Relaxed structures from a DFT study of the reaction (O)2Sn(NMe2)2* + H2O → (O)2Sn(NMe2)(OH)* + HNMe2 (co-reactant's ligand exchange; following O-H* + Sn(NMe2)4 → O-Sn(NMe2)3* + HNMe2 and then O-H* + O-Sn(NMe2)3* → (O)2Sn(NMe2)2* + HNMe2; the grafted Sn is bonded to two O of the surface) on hydroxylated rutile SnO2(110), with 4.7 terminal OH and 4.7 bridging OH per nm²

They can include metastable forms and reference structures, such as a clean host or a free molecule. Learned potentials proposed many of the starting structures, and made any amorphous part.

A slab (C4H34N2O108Sn49), relaxed in r2SCAN+rVV10 with the first 90 atoms held:
197
Lattice="11.7086 0 0 4.0184 10.9974 0 0 0 32.5" pbc="T T F"
H 0.828 0.143 6.003
H 3.453 1.976 6.006
H 6.062 3.806 6
H 8.692 5.643 6.003
H 11.317 7.475 6.007
H 13.927 9.304 6.001
O 2.922 1.295 6.444
O 5.537 3.125 6.444
O 8.164 4.962 6.444
O 10.786 6.794 6.445
O 13.402 8.622 6.445
O 4.319 10.459 6.444
H 6.565 1.755 6.693
H 9.187 3.588 6.692
H 11.807 5.422 6.694
H 2.718 7.256 6.695
H 5.341 9.089 6.694
H 7.963 10.921 6.693
O 7.095 1.01 7.107
O 9.716 2.843 7.107
O 12.337 4.676 7.109
O 3.249 6.51 7.108
O 5.871 8.343 7.108
O 8.492 10.176 7.108
O 9.669 0.12 8.24
O 12.29 1.953 8.241
O 3.202 3.786 8.242
O 5.824 5.618 8.24
O 8.445 7.452 8.241
O 11.066 9.284 8.242
Sn 2.659 1.777 8.392
Sn 5.279 3.61 8.392
Sn 7.901 5.443 8.391
Sn 10.522 7.275 8.392
Sn 13.143 9.109 8.392
Sn 4.056 10.942 8.392
Sn 8.5 1.793 8.464
Sn 11.122 3.626 8.466
Sn 2.034 5.459 8.466
Sn 4.655 7.292 8.465
Sn 7.277 9.125 8.466
Sn 9.898 10.958 8.466
O 4.719 1.633 8.638
O 7.339 3.466 8.635
O 9.961 5.299 8.638
O 12.582 7.132 8.638
O 3.494 8.965 8.635
O 6.116 10.798 8.637
O 7.262 0.776 9.745
O 9.883 2.609 9.745
O 12.504 4.442 9.746
O 3.417 6.274 9.746
O 6.038 8.107 9.745
O 8.659 9.94 9.746
O 11.658 0.071 10.449
O 5.192 3.738 10.449
O 7.813 5.57 10.449
O 2.571 1.904 10.45
O 10.434 7.403 10.45
O 13.056 9.236 10.45
Sn 1.314 0.911 11.747
O 5.114 1.058 11.712
Sn 3.936 2.744 11.747
O 7.735 2.891 11.712
Sn 6.556 4.577 11.747
O 10.356 4.724 11.713
Sn 9.178 6.41 11.747
O 12.977 6.557 11.713
Sn 11.799 8.243 11.747
O 3.89 8.39 11.713
Sn 14.42 10.076 11.748
O 6.511 10.223 11.714
Sn 7.173 0.904 11.802
Sn 9.794 2.737 11.802
Sn 12.415 4.57 11.802
Sn 3.328 6.403 11.802
Sn 5.949 8.236 11.802
Sn 8.57 10.069 11.802
O 9.226 0.759 11.857
O 11.847 2.592 11.857
O 2.76 4.425 11.858
O 5.381 6.258 11.858
O 8.002 8.091 11.858
O 10.623 9.924 11.857
O 2.657 1.782 13.054
O 5.278 3.615 13.054
O 7.899 5.448 13.054
O 10.52 7.28 13.054
O 13.141 9.114 13.054
O 4.054 10.947 13.054
O 7.13 0.96 13.846
O 9.743 2.807 13.845
O 12.367 4.644 13.847
O 3.281 6.48 13.85
O 5.907 8.298 13.852
O 8.528 10.125 13.851
O 12.261 1.998 15.037
O 3.177 3.84 15.037
Sn 11.705 0.021 15.101
O 9.65 0.164 15.064
Sn 8.465 1.844 15.147
Sn 2.612 1.853 15.093
Sn 5.224 3.676 15.115
Sn 7.847 5.511 15.099
O 5.792 5.658 15.067
Sn 10.472 7.345 15.095
O 8.416 7.491 15.06
Sn 13.099 9.181 15.09
O 11.042 9.326 15.064
Sn 5.841 0.008 15.161
O 4.671 1.693 15.162
O 7.283 3.527 15.189
Sn 11.089 3.677 15.15
O 9.906 5.359 15.186
Sn 13.712 5.515 15.157
O 12.532 7.197 15.178
Sn 4.626 7.345 15.157
O 3.451 9.034 15.193
Sn 7.243 9.175 15.162
O 6.067 10.858 15.177
O 7.204 0.863 16.446
O 9.823 2.691 16.446
O 12.449 4.525 16.45
O 3.352 6.393 16.464
O 5.974 8.198 16.471
O 8.584 10.032 16.468
O 2.54 1.96 17.117
O 10.402 7.443 17.146
O 13.052 9.273 17.143
O 11.66 0.133 17.167
O 5.12 3.758 17.181
O 7.759 5.615 17.156
O 5.067 1.101 18.307
O 7.687 2.94 18.29
O 10.31 4.781 18.293
O 12.924 6.62 18.276
Sn 6.507 4.595 18.427
Sn 9.152 6.436 18.418
Sn 11.772 8.288 18.411
O 3.886 8.476 18.423
Sn 14.394 10.144 18.401
O 6.461 10.251 18.416
Sn 1.32 0.993 18.451
Sn 7.121 0.963 18.502
Sn 3.861 2.756 18.509
Sn 9.744 2.802 18.502
Sn 12.38 4.632 18.508
Sn 3.282 6.482 18.524
Sn 5.955 8.247 18.536
Sn 8.526 10.143 18.54
O 9.194 0.794 18.63
O 11.798 2.645 18.634
O 5.347 6.269 18.627
O 8.012 8.106 18.618
O 10.63 9.951 18.576
O 2.739 4.494 18.654
O 2.627 1.78 19.756
O 5.318 3.565 19.825
O 7.922 5.399 19.787
O 10.546 7.254 19.796
O 13.179 9.081 19.786
O 4.011 10.977 19.805
H 5.846 2.818 20.222
H 8.444 4.663 20.206
H 11.08 6.511 20.2
H 13.691 8.299 20.165
O 6.882 1.37 20.475
O 9.495 3.213 20.48
O 12.106 5.102 20.473
O 2.929 6.938 20.477
O 8.594 10.32 20.547
O 5.894 8.396 20.57
H 6.271 0.696 20.817
H 8.879 2.563 20.849
H 2.334 6.265 20.841
H 11.514 4.445 20.867
H 8.746 9.43 20.887
H 2.661 0.599 21.199
Sn 4.738 9.769 21.216
H 0.728 1.889 21.606
N 2.066 0.305 22
H 10.241 0.493 22.195
H 13.156 10.115 22.186
C 1.321 1.509 22.436
H 2.029 2.283 22.738
H 7.43 9.863 22.731
C 14.013 10.558 22.706
H 13.97 7.899 22.83
N 15.168 9.661 22.753
C 6.926 10.759 23.084
H 3.966 7.667 23.223
H 0.676 1.246 23.274
C 3.128 8.359 23.318
H 3.658 0.499 23.374
H 13.712 10.801 23.732
H 6.293 10.525 23.941
H 14.607 8.484 24.383

A slab (C4H34N2O108Sn49), relaxed in r2SCAN+rVV10 with the first 90 atoms held:
197
Lattice="11.7086 0 0 4.0184 10.9974 0 0 0 32.5" pbc="T T F"
H 0.828 0.143 6.003
H 3.453 1.976 6.006
H 6.062 3.806 6
H 8.692 5.643 6.003
H 11.317 7.475 6.007
H 13.927 9.304 6.001
O 2.922 1.295 6.444
O 5.537 3.125 6.444
O 8.164 4.962 6.444
O 10.786 6.794 6.445
O 13.402 8.622 6.445
O 4.319 10.459 6.444
H 6.565 1.755 6.693
H 9.187 3.588 6.692
H 11.807 5.422 6.694
H 2.718 7.256 6.695
H 5.341 9.089 6.694
H 7.963 10.921 6.693
O 7.095 1.01 7.107
O 9.716 2.843 7.107
O 12.337 4.676 7.109
O 3.249 6.51 7.108
O 5.871 8.343 7.108
O 8.492 10.176 7.108
O 9.669 0.12 8.24
O 12.29 1.953 8.241
O 3.202 3.786 8.242
O 5.824 5.618 8.24
O 8.445 7.452 8.241
O 11.066 9.284 8.242
Sn 2.659 1.777 8.392
Sn 5.279 3.61 8.392
Sn 7.901 5.443 8.391
Sn 10.522 7.275 8.392
Sn 13.143 9.109 8.392
Sn 4.056 10.942 8.392
Sn 8.5 1.793 8.464
Sn 11.122 3.626 8.466
Sn 2.034 5.459 8.466
Sn 4.655 7.292 8.465
Sn 7.277 9.125 8.466
Sn 9.898 10.958 8.466
O 4.719 1.633 8.638
O 7.339 3.466 8.635
O 9.961 5.299 8.638
O 12.582 7.132 8.638
O 3.494 8.965 8.635
O 6.116 10.798 8.637
O 7.262 0.776 9.745
O 9.883 2.609 9.745
O 12.504 4.442 9.746
O 3.417 6.274 9.746
O 6.038 8.107 9.745
O 8.659 9.94 9.746
O 11.658 0.071 10.449
O 5.192 3.738 10.449
O 7.813 5.57 10.449
O 2.571 1.904 10.45
O 10.434 7.403 10.45
O 13.056 9.236 10.45
Sn 1.314 0.911 11.747
O 5.114 1.058 11.712
Sn 3.936 2.744 11.747
O 7.735 2.891 11.712
Sn 6.556 4.577 11.747
O 10.356 4.724 11.713
Sn 9.178 6.41 11.747
O 12.977 6.557 11.713
Sn 11.799 8.243 11.747
O 3.89 8.39 11.713
Sn 14.42 10.076 11.748
O 6.511 10.223 11.714
Sn 7.173 0.904 11.802
Sn 9.794 2.737 11.802
Sn 12.415 4.57 11.802
Sn 3.328 6.403 11.802
Sn 5.949 8.236 11.802
Sn 8.57 10.069 11.802
O 9.226 0.759 11.857
O 11.847 2.592 11.857
O 2.76 4.425 11.858
O 5.381 6.258 11.858
O 8.002 8.091 11.858
O 10.623 9.924 11.857
O 2.657 1.782 13.054
O 5.278 3.615 13.054
O 7.899 5.448 13.054
O 10.52 7.28 13.054
O 13.141 9.114 13.054
O 4.054 10.947 13.054
O 7.13 0.96 13.846
O 9.743 2.807 13.844
O 12.367 4.644 13.848
O 3.281 6.479 13.85
O 5.907 8.297 13.852
O 8.528 10.125 13.851
O 12.261 1.998 15.037
O 3.177 3.84 15.038
Sn 11.706 0.021 15.101
O 9.65 0.164 15.065
Sn 8.465 1.844 15.147
Sn 2.612 1.853 15.095
Sn 5.224 3.676 15.115
Sn 7.847 5.511 15.098
O 5.791 5.657 15.068
Sn 10.472 7.345 15.095
O 8.416 7.491 15.06
Sn 13.099 9.181 15.09
O 11.042 9.326 15.064
Sn 5.841 0.008 15.161
O 4.671 1.693 15.161
O 7.283 3.527 15.188
Sn 11.09 3.677 15.15
O 9.907 5.359 15.185
Sn 13.712 5.515 15.158
O 12.532 7.197 15.178
Sn 4.625 7.345 15.156
O 3.451 9.034 15.194
Sn 7.243 9.175 15.161
O 6.067 10.857 15.176
O 7.205 0.861 16.445
O 9.823 2.691 16.445
O 12.449 4.525 16.451
O 3.35 6.394 16.465
O 5.974 8.199 16.469
O 8.583 10.033 16.467
O 2.54 1.959 17.118
O 10.403 7.442 17.146
O 13.053 9.272 17.143
O 11.663 0.133 17.169
O 5.119 3.756 17.181
O 7.759 5.615 17.155
O 5.068 1.101 18.307
O 7.686 2.94 18.284
O 10.311 4.781 18.29
O 12.925 6.619 18.28
Sn 6.506 4.594 18.426
Sn 9.152 6.435 18.417
Sn 11.772 8.287 18.412
O 3.887 8.476 18.425
Sn 14.395 10.145 18.399
O 6.462 10.249 18.419
Sn 1.321 0.993 18.457
Sn 7.122 0.962 18.501
Sn 3.86 2.754 18.511
Sn 9.743 2.803 18.499
Sn 12.38 4.631 18.509
Sn 3.282 6.482 18.525
Sn 5.957 8.243 18.533
Sn 8.526 10.144 18.538
O 9.195 0.795 18.628
O 11.797 2.644 18.636
O 5.346 6.267 18.623
O 8.014 8.106 18.615
O 10.629 9.951 18.575
O 2.739 4.494 18.657
O 2.629 1.777 19.759
O 5.318 3.566 19.825
O 7.921 5.4 19.785
O 10.545 7.254 19.796
O 13.179 9.081 19.785
O 4.01 10.974 19.809
H 5.846 2.82 20.225
H 8.443 4.661 20.203
H 11.078 6.511 20.201
H 13.69 8.299 20.164
O 6.891 1.37 20.475
O 9.481 3.221 20.473
O 12.102 5.098 20.474
O 2.934 6.944 20.48
O 8.594 10.319 20.547
O 5.895 8.384 20.567
H 6.282 0.696 20.821
H 8.868 2.568 20.843
H 11.51 4.44 20.866
H 2.345 6.269 20.85
H 8.744 9.428 20.885
H 2.704 0.515 21.216
Sn 4.725 9.747 21.209
H 0.799 1.865 21.647
N 2.093 0.239 22.01
H 13.163 10.11 22.144
H 10.239 0.497 22.201
C 1.391 1.46 22.466
H 7.405 9.739 22.724
C 14.004 10.552 22.691
H 2.124 2.21 22.767
H 13.986 7.887 22.838
N 15.165 9.663 22.758
C 6.928 10.646 23.089
H 0.751 1.203 23.31
H 3.976 7.686 23.28
C 3.126 8.368 23.339
H 3.679 0.356 23.402
H 13.677 10.775 23.714
H 6.278 10.413 23.934
H 14.576 8.513 24.394

A slab (C2H29NO109Sn49), relaxed in r2SCAN+rVV10 with the first 90 atoms held:
190
Lattice="11.7086 0 0 4.0184 10.9974 0 0 0 32.5" pbc="T T F"
H 0.828 0.143 6.003
H 3.453 1.976 6.006
H 6.062 3.806 6
H 8.692 5.643 6.003
H 11.317 7.475 6.007
H 13.927 9.304 6.001
O 2.922 1.295 6.444
O 5.537 3.125 6.444
O 8.164 4.962 6.444
O 10.786 6.794 6.445
O 13.402 8.622 6.445
O 4.319 10.459 6.444
H 6.565 1.755 6.693
H 9.187 3.588 6.692
H 11.807 5.422 6.694
H 2.718 7.256 6.695
H 5.341 9.089 6.694
H 7.963 10.921 6.693
O 7.095 1.01 7.107
O 9.716 2.843 7.107
O 12.337 4.676 7.109
O 3.249 6.51 7.108
O 5.871 8.343 7.108
O 8.492 10.176 7.108
O 9.669 0.12 8.24
O 12.29 1.953 8.241
O 3.202 3.786 8.242
O 5.824 5.618 8.24
O 8.445 7.452 8.241
O 11.066 9.284 8.242
Sn 2.659 1.777 8.392
Sn 5.279 3.61 8.392
Sn 7.901 5.443 8.391
Sn 10.522 7.275 8.392
Sn 13.143 9.109 8.392
Sn 4.056 10.942 8.392
Sn 8.5 1.793 8.464
Sn 11.122 3.626 8.466
Sn 2.034 5.459 8.466
Sn 4.655 7.292 8.465
Sn 7.277 9.125 8.466
Sn 9.898 10.958 8.466
O 4.719 1.633 8.638
O 7.339 3.466 8.635
O 9.961 5.299 8.638
O 12.582 7.132 8.638
O 3.494 8.965 8.635
O 6.116 10.798 8.637
O 7.262 0.776 9.745
O 9.883 2.609 9.745
O 12.504 4.442 9.746
O 3.417 6.274 9.746
O 6.038 8.107 9.745
O 8.659 9.94 9.746
O 11.658 0.071 10.449
O 5.192 3.738 10.449
O 7.813 5.57 10.449
O 2.571 1.904 10.45
O 10.434 7.403 10.45
O 13.056 9.236 10.45
Sn 1.314 0.911 11.747
O 5.114 1.058 11.712
Sn 3.936 2.744 11.747
O 7.735 2.891 11.712
Sn 6.556 4.577 11.747
O 10.356 4.724 11.713
Sn 9.178 6.41 11.747
O 12.977 6.557 11.713
Sn 11.799 8.243 11.747
O 3.89 8.39 11.713
Sn 14.42 10.076 11.748
O 6.511 10.223 11.714
Sn 7.173 0.904 11.802
Sn 9.794 2.737 11.802
Sn 12.415 4.57 11.802
Sn 3.328 6.403 11.802
Sn 5.949 8.236 11.802
Sn 8.57 10.069 11.802
O 9.226 0.759 11.857
O 11.847 2.592 11.857
O 2.76 4.425 11.858
O 5.381 6.258 11.858
O 8.002 8.091 11.858
O 10.623 9.924 11.857
O 2.657 1.782 13.054
O 5.278 3.615 13.054
O 7.899 5.448 13.054
O 10.52 7.28 13.054
O 13.141 9.114 13.054
O 4.054 10.947 13.054
O 12.36 4.64 13.848
O 3.274 6.475 13.84
O 5.903 8.304 13.843
O 8.524 10.136 13.847
O 7.13 0.973 13.854
O 9.741 2.808 13.853
O 12.259 1.996 15.046
O 3.177 3.834 15.027
O 8.423 7.499 15.048
Sn 5.846 0.011 15.149
Sn 11.693 0.019 15.101
O 9.64 0.168 15.052
Sn 2.611 1.851 15.078
Sn 5.226 3.68 15.102
Sn 7.851 5.519 15.102
Sn 13.704 5.508 15.15
O 5.797 5.657 15.054
Sn 4.62 7.341 15.137
Sn 10.476 7.35 15.105
Sn 7.246 9.179 15.149
Sn 13.095 9.188 15.118
O 11.041 9.33 15.057
O 4.674 1.693 15.17
Sn 8.464 1.847 15.169
O 7.286 3.531 15.196
Sn 11.084 3.676 15.162
O 9.909 5.366 15.196
O 12.533 7.202 15.193
O 3.445 9.032 15.188
O 6.061 10.856 15.179
O 3.362 6.355 16.427
O 6.001 8.164 16.432
O 7.195 0.838 16.472
O 9.818 2.697 16.466
O 12.441 4.53 16.456
O 8.602 10.032 16.461
O 2.555 1.969 17.097
O 11.611 0.156 17.162
O 5.146 3.749 17.162
O 7.779 5.641 17.161
O 10.391 7.487 17.168
O 13.013 9.347 17.19
O 12.937 6.65 18.248
O 3.856 8.457 18.224
O 7.669 2.924 18.255
O 10.312 4.796 18.324
O 6.442 10.261 18.264
Sn 1.293 1.021 18.387
O 5.055 1.084 18.408
Sn 6.527 4.604 18.418
Sn 11.777 8.307 18.447
Sn 7.133 0.949 18.525
Sn 3.87 2.796 18.457
Sn 9.737 2.812 18.531
Sn 12.367 4.656 18.524
Sn 3.273 6.483 18.476
Sn 9.158 6.459 18.454
Sn 5.905 8.247 18.474
Sn 8.473 10.132 18.518
Sn 14.45 10.133 18.494
O 11.794 2.664 18.633
O 2.734 4.499 18.611
O 5.341 6.254 18.577
O 9.219 0.783 18.682
O 8 8.14 18.661
O 10.549 9.952 18.769
O 2.64 1.817 19.706
O 5.303 3.591 19.806
O 7.921 5.397 19.786
O 10.572 7.24 19.81
O 13.2 9.079 19.825
O 4.235 10.922 19.821
H 5.815 2.864 20.241
H 8.447 4.647 20.206
H 11.102 6.49 20.219
H 13.716 8.312 20.217
H 3.62 0.536 20.419
O 2.972 6.898 20.441
O 5.675 8.373 20.444
O 6.97 1.461 20.489
O 9.366 3.21 20.472
O 12.142 5.121 20.475
O 7.749 10.565 20.6
H 8.696 2.569 20.765
H 12.978 5.499 20.789
H 3.824 7.195 20.8
H 6.713 0.712 21.038
Sn 5.7 10.188 21.142
H 1.884 1.815 21.263
H 11.262 1.564 21.609
N 1.585 1.221 22.056
C 11.925 1.6 22.471
H 3.556 1.129 22.8
H 11.934 2.621 22.856
H 5.288 8.671 23.03
O 5.295 9.633 22.993
H 11.583 0.911 23.241
C 2.558 1.384 23.155
H 2.551 2.421 23.497
H 2.288 0.719 23.971

A slab (C2H29NO109Sn49), relaxed in r2SCAN+rVV10 with the first 90 atoms held:
190
Lattice="11.7086 0 0 4.0184 10.9974 0 0 0 32.5" pbc="T T F"
H 0.828 0.143 6.003
H 3.453 1.976 6.006
H 6.062 3.806 6
H 8.692 5.643 6.003
H 11.317 7.475 6.007
H 13.927 9.304 6.001
O 2.922 1.295 6.444
O 5.537 3.125 6.444
O 8.164 4.962 6.444
O 10.786 6.794 6.445
O 13.402 8.622 6.445
O 4.319 10.459 6.444
H 6.565 1.755 6.693
H 9.187 3.588 6.692
H 11.807 5.422 6.694
H 2.718 7.256 6.695
H 5.341 9.089 6.694
H 7.963 10.921 6.693
O 7.095 1.01 7.107
O 9.716 2.843 7.107
O 12.337 4.676 7.109
O 3.249 6.51 7.108
O 5.871 8.343 7.108
O 8.492 10.176 7.108
O 9.669 0.12 8.24
O 12.29 1.953 8.241
O 3.202 3.786 8.242
O 5.824 5.618 8.24
O 8.445 7.452 8.241
O 11.066 9.284 8.242
Sn 2.659 1.777 8.392
Sn 5.279 3.61 8.392
Sn 7.901 5.443 8.391
Sn 10.522 7.275 8.392
Sn 13.143 9.109 8.392
Sn 4.056 10.942 8.392
Sn 8.5 1.793 8.464
Sn 11.122 3.626 8.466
Sn 2.034 5.459 8.466
Sn 4.655 7.292 8.465
Sn 7.277 9.125 8.466
Sn 9.898 10.958 8.466
O 4.719 1.633 8.638
O 7.339 3.466 8.635
O 9.961 5.299 8.638
O 12.582 7.132 8.638
O 3.494 8.965 8.635
O 6.116 10.798 8.637
O 7.262 0.776 9.745
O 9.883 2.609 9.745
O 12.504 4.442 9.746
O 3.417 6.274 9.746
O 6.038 8.107 9.745
O 8.659 9.94 9.746
O 11.658 0.071 10.449
O 5.192 3.738 10.449
O 7.813 5.57 10.449
O 2.571 1.904 10.45
O 10.434 7.403 10.45
O 13.056 9.236 10.45
Sn 1.314 0.911 11.747
O 5.114 1.058 11.712
Sn 3.936 2.744 11.747
O 7.735 2.891 11.712
Sn 6.556 4.577 11.747
O 10.356 4.724 11.713
Sn 9.178 6.41 11.747
O 12.977 6.557 11.713
Sn 11.799 8.243 11.747
O 3.89 8.39 11.713
Sn 14.42 10.076 11.748
O 6.511 10.223 11.714
Sn 7.173 0.904 11.802
Sn 9.794 2.737 11.802
Sn 12.415 4.57 11.802
Sn 3.328 6.403 11.802
Sn 5.949 8.236 11.802
Sn 8.57 10.069 11.802
O 9.226 0.759 11.857
O 11.847 2.592 11.857
O 2.76 4.425 11.858
O 5.381 6.258 11.858
O 8.002 8.091 11.858
O 10.623 9.924 11.857
O 2.657 1.782 13.054
O 5.278 3.615 13.054
O 7.899 5.448 13.054
O 10.52 7.28 13.054
O 13.141 9.114 13.054
O 4.054 10.947 13.054
O 9.741 2.809 13.849
O 12.363 4.642 13.848
O 3.275 6.474 13.843
O 5.901 8.3 13.844
O 8.526 10.137 13.847
O 7.127 0.972 13.853
O 12.26 1.998 15.046
O 3.179 3.833 15.028
O 8.426 7.501 15.05
Sn 11.692 0.021 15.102
O 9.638 0.165 15.05
Sn 2.612 1.851 15.079
Sn 5.226 3.678 15.103
Sn 7.849 5.521 15.099
O 5.793 5.656 15.055
Sn 4.615 7.34 15.148
Sn 10.478 7.351 15.105
Sn 7.246 9.179 15.143
Sn 13.095 9.185 15.121
O 11.043 9.332 15.054
Sn 5.846 0.011 15.154
O 4.674 1.692 15.169
Sn 8.461 1.844 15.157
O 7.286 3.531 15.197
Sn 11.086 3.681 15.158
O 9.908 5.367 15.192
Sn 13.708 5.508 15.154
O 12.534 7.201 15.197
O 3.444 9.033 15.187
O 6.06 10.857 15.18
O 9.82 2.682 16.446
O 3.35 6.36 16.445
O 6.007 8.163 16.426
O 7.196 0.845 16.476
O 12.445 4.533 16.457
O 8.603 10.033 16.46
O 2.559 1.971 17.099
O 11.609 0.158 17.162
O 5.146 3.744 17.165
O 7.767 5.646 17.154
O 10.405 7.496 17.167
O 13.013 9.335 17.196
O 10.29 4.788 18.244
O 3.866 8.463 18.196
O 7.678 2.931 18.278
O 12.925 6.633 18.326
O 6.445 10.261 18.261
Sn 1.296 1.016 18.384
O 5.057 1.087 18.417
Sn 6.524 4.608 18.416
Sn 9.161 6.461 18.43
Sn 7.135 0.952 18.534
Sn 3.867 2.8 18.466
Sn 9.739 2.808 18.496
Sn 12.359 4.653 18.526
Sn 3.27 6.486 18.51
Sn 5.908 8.247 18.463
Sn 11.78 8.308 18.47
Sn 8.477 10.132 18.516
Sn 14.454 10.127 18.496
O 11.793 2.655 18.619
O 2.723 4.501 18.632
O 5.343 6.255 18.571
O 8.003 8.14 18.648
O 9.223 0.787 18.684
O 10.552 9.955 18.778
O 2.639 1.812 19.708
O 5.308 3.593 19.808
O 7.923 5.412 19.779
O 10.558 7.233 19.808
O 13.215 9.078 19.83
O 4.241 10.924 19.827
H 5.823 2.867 20.241
H 8.452 4.677 20.199
H 11.08 6.475 20.216
H 13.754 8.309 20.221
H 3.626 0.532 20.416
O 3.057 7.005 20.446
O 5.688 8.371 20.435
O 6.989 1.469 20.497
O 9.481 3.255 20.462
O 11.979 5.029 20.473
O 7.757 10.561 20.597
H 3.924 7.356 20.721
H 8.856 2.61 20.83
H 11.312 4.392 20.773
H 6.716 0.723 21.043
Sn 5.708 10.183 21.139
H 1.924 1.806 21.28
H 11.308 1.568 21.645
N 1.628 1.209 22.072
C 11.975 1.589 22.503
H 3.603 1.087 22.801
H 11.997 2.601 22.915
H 5.231 8.665 23.013
O 5.277 9.627 22.982
C 2.612 1.356 23.164
H 11.633 0.887 23.262
H 2.622 2.392 23.507
H 2.337 0.693 23.981

A slab (C2H29NO109Sn49), relaxed in r2SCAN+rVV10 with the first 90 atoms held:
190
Lattice="11.7086 0 0 4.0184 10.9974 0 0 0 32.5" pbc="T T F"
H 0.828 0.143 6.003
H 3.453 1.976 6.006
H 6.062 3.806 6
H 8.692 5.643 6.003
H 11.317 7.475 6.007
H 13.927 9.304 6.001
O 2.922 1.295 6.444
O 5.537 3.125 6.444
O 8.164 4.962 6.444
O 10.786 6.794 6.445
O 13.402 8.622 6.445
O 4.319 10.459 6.444
H 6.565 1.755 6.693
H 9.187 3.588 6.692
H 11.807 5.422 6.694
H 2.718 7.256 6.695
H 5.341 9.089 6.694
H 7.963 10.921 6.693
O 7.095 1.01 7.107
O 9.716 2.843 7.107
O 12.337 4.676 7.109
O 3.249 6.51 7.108
O 5.871 8.343 7.108
O 8.492 10.176 7.108
O 9.669 0.12 8.24
O 12.29 1.953 8.241
O 3.202 3.786 8.242
O 5.824 5.618 8.24
O 8.445 7.452 8.241
O 11.066 9.284 8.242
Sn 2.659 1.777 8.392
Sn 5.279 3.61 8.392
Sn 7.901 5.443 8.391
Sn 10.522 7.275 8.392
Sn 13.143 9.109 8.392
Sn 4.056 10.942 8.392
Sn 8.5 1.793 8.464
Sn 11.122 3.626 8.466
Sn 2.034 5.459 8.466
Sn 4.655 7.292 8.465
Sn 7.277 9.125 8.466
Sn 9.898 10.958 8.466
O 4.719 1.633 8.638
O 7.339 3.466 8.635
O 9.961 5.299 8.638
O 12.582 7.132 8.638
O 3.494 8.965 8.635
O 6.116 10.798 8.637
O 7.262 0.776 9.745
O 9.883 2.609 9.745
O 12.504 4.442 9.746
O 3.417 6.274 9.746
O 6.038 8.107 9.745
O 8.659 9.94 9.746
O 11.658 0.071 10.449
O 5.192 3.738 10.449
O 7.813 5.57 10.449
O 2.571 1.904 10.45
O 10.434 7.403 10.45
O 13.056 9.236 10.45
Sn 1.314 0.911 11.747
O 5.114 1.058 11.712
Sn 3.936 2.744 11.747
O 7.735 2.891 11.712
Sn 6.556 4.577 11.747
O 10.356 4.724 11.713
Sn 9.178 6.41 11.747
O 12.977 6.557 11.713
Sn 11.799 8.243 11.747
O 3.89 8.39 11.713
Sn 14.42 10.076 11.748
O 6.511 10.223 11.714
Sn 7.173 0.904 11.802
Sn 9.794 2.737 11.802
Sn 12.415 4.57 11.802
Sn 3.328 6.403 11.802
Sn 5.949 8.236 11.802
Sn 8.57 10.069 11.802
O 9.226 0.759 11.857
O 11.847 2.592 11.857
O 2.76 4.425 11.858
O 5.381 6.258 11.858
O 8.002 8.091 11.858
O 10.623 9.924 11.857
O 2.657 1.782 13.054
O 5.278 3.615 13.054
O 7.899 5.448 13.054
O 10.52 7.28 13.054
O 13.141 9.114 13.054
O 4.054 10.947 13.054
O 9.738 2.808 13.848
O 12.364 4.643 13.845
O 3.276 6.476 13.843
O 5.903 8.301 13.847
O 8.525 10.134 13.847
O 7.127 0.972 13.854
O 9.64 0.167 15.05
O 12.258 1.994 15.046
O 3.179 3.836 15.03
Sn 11.693 0.018 15.105
Sn 2.61 1.852 15.079
Sn 5.227 3.678 15.103
Sn 11.084 3.677 15.148
Sn 7.849 5.519 15.099
O 5.794 5.655 15.056
Sn 4.618 7.339 15.147
Sn 10.476 7.352 15.101
O 8.422 7.499 15.053
Sn 13.098 9.186 15.12
O 11.044 9.333 15.058
Sn 5.845 0.011 15.154
O 4.673 1.693 15.168
Sn 8.462 1.843 15.162
O 7.287 3.529 15.195
O 9.909 5.366 15.192
Sn 13.71 5.513 15.153
O 12.533 7.202 15.189
O 3.446 9.031 15.192
Sn 7.245 9.18 15.152
O 6.061 10.858 15.18
O 12.446 4.519 16.441
O 3.352 6.368 16.447
O 5.992 8.169 16.437
O 7.197 0.846 16.477
O 9.82 2.689 16.452
O 8.603 10.037 16.46
O 2.554 1.972 17.099
O 11.612 0.145 17.171
O 5.15 3.743 17.164
O 7.768 5.637 17.155
O 10.401 7.492 17.157
O 13.027 9.341 17.193
O 12.909 6.628 18.25
O 7.681 2.932 18.286
O 10.302 4.791 18.272
O 3.858 8.447 18.291
O 6.447 10.262 18.254
Sn 1.3 1.011 18.391
O 5.059 1.088 18.408
Sn 6.522 4.607 18.423
Sn 9.161 6.461 18.425
Sn 11.78 8.31 18.445
Sn 7.135 0.952 18.534
Sn 3.87 2.795 18.46
Sn 9.742 2.808 18.506
Sn 12.365 4.65 18.493
Sn 3.267 6.485 18.518
Sn 5.917 8.238 18.478
Sn 8.476 10.134 18.521
Sn 14.454 10.13 18.515
O 11.797 2.658 18.624
O 2.726 4.496 18.622
O 5.332 6.249 18.574
O 8.018 8.139 18.615
O 9.224 0.789 18.692
O 10.555 9.955 18.764
O 2.64 1.821 19.711
O 5.305 3.589 19.81
O 7.926 5.414 19.778
O 10.561 7.245 19.8
O 13.195 9.075 19.827
O 4.246 10.922 19.835
H 5.821 2.862 20.242
H 8.455 4.682 20.203
H 11.09 6.502 20.208
H 13.71 8.292 20.221
H 3.654 0.536 20.419
O 5.818 8.366 20.438
O 6.982 1.465 20.498
O 9.494 3.253 20.472
O 12.106 5.078 20.464
O 2.893 6.914 20.461
O 7.785 10.566 20.591
H 8.87 2.609 20.841
H 11.497 4.429 20.846
H 2.286 6.243 20.808
H 6.703 0.719 21.04
Sn 5.711 10.158 21.139
H 2.033 1.766 21.315
H 11.411 1.64 21.626
N 1.701 1.171 22.096
C 12.056 1.603 22.502
H 3.65 0.949 22.867
H 5.009 8.644 22.916
O 5.149 9.598 22.945
H 12.114 2.598 22.95
H 11.658 0.895 23.226
C 2.661 1.244 23.215
H 2.702 2.266 23.597
H 2.341 0.565 24.002
